Trigonal CsLiI2 from first principles

This crystal was modelled from CsTlBr2 (P-3m1; itself a randomly generated crystal) by replacing Br by I, then replacing Tl by In, then replacing In by Li.

PBE: plane-wave DFT (VASP), gave the structure
G0W0@PBE: many-body GW (ABINIT), at the PBE geometry
MACE-MPA-0: machine-learned potential, relaxed for itself

Computing times, on virtual CPUs of a shared server
Method | k-points | One run
PBE (VASP) | 6×6×3 | not given
r2SCAN (GPAW) | 6×6×3 | 96 s on 2 CPUs
HSE06@PBE (GPAW) | 4×4×2 | 23 s on 2 CPUs
G0W0@PBE (ABINIT) | 3×3×2 | not given
MACE-MPA-0 | n/a | under 1 s on 1 CPU
One run is the wall time to compute the 4-atom cell from scratch, at fixed geometry with those k-points, plus any analysis of its bands, orbitals and charges, which differs between methods.

A machine-learned potential finds that this structure, once disturbed, distorts and gains at least 85 meV per atom. The G0W0@PBE gap is rough, as its k-mesh is coarse. Spin-orbit coupling is left out of the properties listed below, though the crystal holds I. The formation energy's elemental references include the I2 molecule.

The crystal is trigonal (P-3m1). Its primitive cell in extended XYZ format, in Å:
4
Lattice="2.3501 -4.0705 0 2.3501 4.0705 0 0 0 8.6092" pbc="T T T"
I 2.35 1.357 2.681
I 2.35 -1.357 5.928
Cs 0 0 0
Li 0 0 4.305

Cs has 6 I at 3.82 Å; Li has 6 I at 3.16 Å.

Property | Method and value
Band gap (eV) | PBE gives 3.50, G0W0@PBE gives 5.13
Formation energy (eV/atom) | PBE gives −1.393, MACE-MPA-0 gives −1.418
Volume per atom (Å³) | PBE gives 41.18, MACE-MPA-0 gives 41.46
Harmonic-mean electron mass (m_e) | PBE gives 0.356
Mean electronic permittivity | PBE gives 3.40
Highest TO phonon at Γ (cm⁻¹) | PBE gives 204, MACE-MPA-0 gives 214

In PBE the gap is direct; the valence edge is mainly I p.

At 0 K, PBE finds it unstable, with imaginary vibration at the zone centre (down to 58i cm⁻¹), though local-orbital PBEsol in the program CP2K finds no imaginary vibration at the zone centre.